Relaxed structures: Zn0.25Mg0.75Te/MgTe on MgTe(001)

Each layer is strained to the substrate's lattice, and an alloy is one quasirandom cell.

Bulk Zn0.25Mg0.75Te, strained in its (001) plane (12 Mg, 16 Te and 4 Zn atoms), relaxed in r2SCAN+rVV10:
32
Lattice="9.1245 0 0 0 9.1245 0 0 0 12.4813" pbc="T T T"
Zn 0.044 0.023 0.799
Mg 4.51 0 0.805
Mg 4.523 4.534 0.807
Mg 0.056 4.561 0.803
Te 6.921 0.018 2.247
Te 6.852 4.562 2.315
Te 2.194 9.122 2.401
Te 2.284 4.56 2.472
Zn 2.251 2.258 3.877
Mg 6.846 2.276 3.874
Zn 2.26 6.861 3.882
Mg 6.863 6.87 3.871
Te 0.07 2.277 5.392
Te 4.471 2.277 5.361
Te 0.086 6.841 5.411
Te 4.474 6.86 5.38
Mg 0.058 0.005 7
Mg 4.524 0.021 6.992
Mg 0.053 4.552 7.002
Mg 4.505 4.557 6.994
Te 6.851 0.005 8.534
Te 6.847 4.57 8.552
Te 2.29 0.071 8.655
Te 2.271 4.465 8.683
Zn 2.256 2.249 10.188
Mg 6.848 2.277 10.161
Mg 2.28 6.844 10.168
Mg 6.869 6.865 10.165
Te 0.079 2.207 11.729
Te 4.473 2.267 11.663
Te 4.566 6.83 11.727
Te 0.021 6.93 11.791

A superlattice of the two layers (41 Mg, 48 Te and 7 Zn atoms), relaxed in r2SCAN:
96
Lattice="9.1245 0 0 0 9.1245 0 0 0 38.0779" pbc="T T T"
Zn 0.033 0.011 0.786
Mg 0.033 4.572 0.762
Mg 4.528 4.562 0.766
Mg 4.534 9.118 0.758
Te 6.917 9.117 2.24
Te 6.844 4.576 2.302
Te 2.276 4.569 2.423
Te 2.208 9.122 2.355
Zn 2.255 2.265 3.842
Mg 6.852 2.271 3.842
Zn 2.256 6.863 3.859
Mg 6.854 6.86 3.877
Te 4.477 2.272 5.34
Te 0.071 2.279 5.369
Te 0.084 6.843 5.41
Te 4.465 6.854 5.38
Mg 0.049 0.018 6.992
Mg 4.514 0.02 6.983
Mg 0.044 4.541 6.997
Mg 4.503 4.544 6.985
Te 6.842 0.001 8.526
Te 6.841 4.562 8.548
Te 2.282 0.074 8.65
Te 2.268 4.475 8.676
Zn 2.257 2.257 10.188
Mg 6.851 2.268 10.156
Mg 2.271 6.852 10.171
Mg 6.862 6.859 10.159
Te 0.076 2.209 11.733
Te 4.479 2.277 11.67
Te 4.561 6.838 11.734
Te 0.011 6.923 11.795
Zn 0.044 0.022 13.293
Mg 4.52 0.012 13.297
Mg 4.513 4.541 13.304
Mg 0.046 4.553 13.298
Te 6.921 0.023 14.747
Te 6.844 4.549 14.816
Te 2.2 0.004 14.899
Te 2.274 4.56 14.975
Zn 2.254 2.259 16.396
Mg 6.855 2.267 16.392
Zn 2.253 6.867 16.389
Mg 6.857 6.866 16.356
Te 0.07 2.276 17.934
Te 4.48 2.262 17.891
Te 0.062 6.848 17.919
Te 4.488 6.864 17.874
Mg 0.032 4.565 19.528
Mg 4.527 4.567 19.487
Mg 0.032 9.122 19.538
Mg 4.529 9.121 19.52
Te 6.831 4.563 21.088
Te 6.838 9.123 21.105
Te 2.292 4.564 21.159
Te 2.286 9.123 21.174
Mg 6.841 2.284 22.728
Mg 6.841 6.839 22.729
Mg 2.286 2.284 22.768
Mg 2.285 6.84 22.771
Te 4.576 2.281 24.366
Te 9.114 2.282 24.36
Te 4.576 6.842 24.367
Te 9.114 6.841 24.361
Mg 4.569 0 25.981
Mg 9.122 0 25.978
Mg 4.569 4.561 25.981
Mg 9.123 4.561 25.978
Te 2.284 -0.001 27.591
Te 6.846 -0.001 27.598
Te 2.284 4.561 27.589
Te 6.846 4.561 27.596
Mg 2.287 2.282 29.209
Mg 6.844 2.282 29.21
Mg 2.287 6.84 29.209
Mg 6.844 6.84 29.21
Te 0.002 2.284 30.817
Te 4.567 2.289 30.828
Te 0.002 6.839 30.818
Te 4.567 6.834 30.829
Mg 4.571 0 32.43
Mg 9.123 0 32.424
Mg 9.123 4.561 32.438
Mg 4.571 4.561 32.464
Te 2.282 0 34.022
Te 6.85 0 34.045
Te 2.269 4.562 34.059
Te 6.863 4.562 34.084
Mg 2.266 2.263 35.652
Mg 6.868 2.262 35.684
Mg 2.264 6.863 35.653
Mg 6.868 6.863 35.686
Te 4.549 2.279 37.245
Te 4.548 6.841 37.24
Te 0.023 2.201 37.321
Te 0.023 6.937 37.319
